Relaxed point defects in In2Si2O7 (Fd-3m)

Each is one defect in a periodic cell, named by the atoms that it adds and removes. Nearby atoms may have rearranged, and its site needn't be the most stable one. Unless it was free, the lattice is the bulk crystal's, which may come from another functional.

One interstitial H atom (HIn16O56Si16, charge +1), loosely relaxed in r2SCAN:
89
Lattice="0 9.4317 0 -9.4317 0 0 0 0 9.4317" pbc="T T T"
Si -9.419 0.002 0.002
O -5.921 3.568 0.643
O -1.16 8.247 0.667
O -3.564 1.173 1.173
O -0.672 1.179 1.179
O -8.267 3.047 1.169
O -3.554 4.054 1.192
O -8.251 5.904 1.168
O -5.387 5.932 1.153
O -1.685 5.89 1.172
O -3.518 7.744 1.161
O -8.232 8.768 1.188
O -6.518 1.337 1.337
O -1.204 3.533 1.687
O -5.866 8.324 1.663
H -7.047 1.929 1.93
Si -4.701 7.087 2.345
In -4.589 2.415 2.414
Si -0.04 2.368 2.368
Si -2.357 4.731 2.357
In -7.058 4.752 2.365
In -0.021 7.055 2.354
Si -7.09 9.341 2.426
In -2.352 9.43 2.358
O -8.267 1.169 3.046
O -3.535 5.903 3.012
O -1.204 1.687 3.533
O -8.777 3.528 3.528
O -5.897 3.522 3.522
O -1.178 5.388 3.53
O -5.894 6.418 3.51
O -7.75 8.215 3.547
O -4.037 8.262 3.523
O -1.172 8.252 3.537
O -5.921 0.643 3.568
O -3.025 3.554 3.554
O -8.244 5.879 4.039
O -3.554 1.192 4.053
Si -2.357 2.358 4.73
Si -9.429 4.708 4.707
In -4.712 4.715 4.715
Si -7.068 7.052 4.718
In -2.353 7.067 4.718
Si -4.718 9.419 4.722
In -0.009 9.424 4.733
In -7.058 2.364 4.753
O -1.178 3.531 5.387
O -5.879 8.223 5.385
O -8.252 1.169 5.904
O -5.386 1.154 5.931
O -1.685 1.173 5.889
O -3.535 3.014 5.903
O -8.244 4.04 5.878
O -6.39 5.863 5.863
O -3.529 5.884 5.885
O -0.657 5.89 5.888
O -8.235 7.727 5.894
O -3.52 8.756 5.885
O -5.895 3.51 6.418
O -1.156 8.253 6.399
In -4.723 7.048 7.047
Si -4.701 2.345 7.087
In -0.022 2.355 7.054
Si -7.068 4.718 7.052
In -2.353 4.717 7.068
Si -9.415 7.066 7.065
In -7.071 9.415 7.078
Si -2.331 9.421 7.059
O -3.518 1.163 7.743
O -8.234 5.895 7.726
O -1.16 0.667 8.247
O -7.751 3.547 8.215
O -5.879 5.385 8.223
O -5.871 8.247 8.246
O -2.993 8.236 8.235
O -5.866 1.663 8.324
O -4.038 3.523 8.262
O -1.172 3.537 8.252
O -1.156 6.399 8.252
O -8.741 8.255 8.255
O -8.232 1.188 8.769
O -3.521 5.886 8.757
Si -7.09 2.426 9.341
In -2.352 2.359 9.43
Si -4.719 4.723 9.418
In -0.011 4.732 9.423
In -7.07 7.078 9.413
Si -2.331 7.059 9.42
In -4.571 9.353 9.352

One interstitial H atom (HIn16O56Si16, charge -1), loosely relaxed in r2SCAN:
89
Lattice="0 9.4317 0 -9.4317 0 0 0 0 9.4317" pbc="T T T"
Si -0.031 0.008 0.007
Si -7.076 2.335 0.005
Si -4.709 4.686 0.007
In -0.01 4.706 0.029
In -7.114 7.035 0.012
Si -2.382 7.072 0.006
In -2.39 2.325 0.134
O -5.859 3.482 0.668
O -1.235 8.29 0.668
O -3.749 0.971 0.969
O -6.48 1.132 1.13
O -3.584 7.67 1.132
O -0.604 1.203 1.203
O -8.22 3.039 1.195
O -3.513 4.111 1.203
O -8.267 5.881 1.223
O -5.407 5.857 1.182
O -1.678 5.928 1.195
O -8.291 8.74 1.182
O -5.941 8.207 1.66
O -1.08 3.637 1.753
H -2.598 2.112 2.114
Si -7.076 0.007 2.333
In -2.395 0.126 2.321
In -4.584 2.325 2.325
Si -4.711 7.072 2.334
Si -9.39 2.39 2.39
In -7.038 4.696 2.359
Si -2.326 4.759 2.39
In -0.019 7.11 2.361
O -8.219 1.197 3.037
O -3.521 5.928 3.037
O -5.858 0.669 3.481
O -5.821 3.501 3.5
O -5.88 6.402 3.538
O -7.746 8.269 3.538
O -4.048 8.29 3.482
O -1.216 8.327 3.5
O -1.079 1.754 3.637
O -8.7 3.571 3.57
O -2.964 3.636 3.635
O -1.147 5.448 3.571
O -3.512 1.204 4.111
O -8.228 5.922 4.076
Si -4.709 0.008 4.685
In -0.012 0.03 4.704
In -7.038 2.361 4.695
In -4.688 4.706 4.705
Si -7.061 7.088 4.712
In -2.355 7.11 4.696
Si -2.326 2.39 4.757
Si -9.392 4.756 4.755
O -5.888 8.261 5.347
O -1.146 3.571 5.447
O -8.268 1.224 5.88
O -5.408 1.184 5.855
O -1.679 1.196 5.928
O -3.521 3.039 5.927
O -8.227 4.077 5.92
O -6.38 5.91 5.909
O -3.493 5.881 5.88
O -0.64 5.921 5.92
O -8.239 7.769 5.909
O -3.533 8.74 5.856
O -5.879 3.539 6.402
O -1.179 8.269 6.402
In -7.114 0.012 7.033
In -4.704 7.035 7.034
Si -2.383 0.007 7.071
Si -4.71 2.335 7.071
In -0.021 2.361 7.11
Si -7.061 4.713 7.087
In -2.357 4.696 7.11
Si -0.004 7.088 7.087
O -3.587 1.131 7.666
O -8.238 5.911 7.767
O -5.942 1.66 8.206
O -5.996 8.152 8.151
O -3.057 8.207 8.207
O -1.236 0.669 8.29
O -7.747 3.539 8.269
O -4.048 3.482 8.29
O -1.216 3.501 8.327
O -5.887 5.348 8.261
O -1.179 6.402 8.269
O -8.801 8.261 8.261
O -8.292 1.183 8.739
O -3.534 5.857 8.741
In -4.85 9.302 9.296

One interstitial H atom (HIn16O56Si16, atomic moments summing to 0.7 μB), loosely relaxed in r2SCAN:
89
Lattice="0 9.4317 0 -9.4317 0 0 0 0 9.4317" pbc="T T T"
Si -0.014 0.003 0.002
In -2.381 2.335 0.006
Si -4.714 4.702 0.002
In -0.002 4.715 0
O -5.884 3.512 0.666
O -1.204 8.265 0.666
O -3.621 1.096 1.095
O -6.43 1.162 1.16
O -0.66 1.189 1.187
O -8.241 3.027 1.184
O -3.528 4.057 1.188
O -8.256 5.892 1.188
O -5.393 5.877 1.179
O -1.69 5.908 1.184
O -3.555 7.718 1.161
O -8.271 8.755 1.179
O -1.135 3.581 1.708
O -5.913 8.236 1.675
In -2.384 0.005 2.332
In -4.711 2.334 2.334
H -2.419 2.294 2.296
Si -4.719 7.069 2.346
Si -7.08 9.429 2.346
Si -9.404 2.368 2.366
In -7.064 4.715 2.36
Si -2.349 4.744 2.367
In -0.001 7.083 2.36
O -8.241 1.186 3.025
O -3.531 5.908 3.025
O -5.884 0.666 3.512
O -8.736 3.547 3.547
O -5.876 3.527 3.527
O -1.169 5.413 3.547
O -5.891 6.404 3.536
O -7.745 8.257 3.536
O -4.05 8.265 3.512
O -1.19 8.273 3.527
O -1.136 1.709 3.58
O -3.009 3.581 3.58
O -3.528 1.189 4.056
O -8.245 5.904 4.058
Si -4.714 0.003 4.702
In 0 0.004 4.716
In -7.065 2.36 4.715
Si -2.35 2.367 4.744
Si -9.421 4.728 4.727
In -4.714 4.716 4.715
Si -7.069 7.079 4.714
In -2.357 7.083 4.716
O -1.169 3.548 5.411
O -5.893 8.256 5.367
O -8.256 1.189 5.892
O -5.393 1.181 5.876
O -1.69 1.186 5.906
O -3.531 3.027 5.906
O -8.245 4.06 5.903
O -6.396 5.9 5.899
O -3.528 5.892 5.892
O -0.657 5.904 5.902
O -8.248 7.752 5.899
O -3.536 8.755 5.876
O -5.891 3.537 6.403
O -1.18 8.257 6.403
Si -4.719 2.347 7.068
In -0.001 2.36 7.082
Si -7.069 4.715 7.079
In -2.357 4.715 7.083
In -4.72 7.064 7.063
Si -0.002 7.079 7.078
In -7.085 9.429 7.062
Si -2.37 9.43 7.068
O -3.555 1.162 7.716
O -8.248 5.9 7.751
O -5.913 1.675 8.235
O -5.929 8.22 8.218
O -3.042 8.236 8.235
O -1.205 0.666 8.264
O -7.745 3.537 8.257
O -4.05 3.512 8.264
O -1.19 3.527 8.271
O -5.893 5.368 8.256
O -1.18 6.404 8.257
O -8.781 8.256 8.256
O -8.271 1.181 8.755
O -3.536 5.878 8.755
Si -7.08 2.347 9.429
In -7.084 7.065 9.427
Si -2.37 7.069 9.429
In -4.767 9.383 9.38
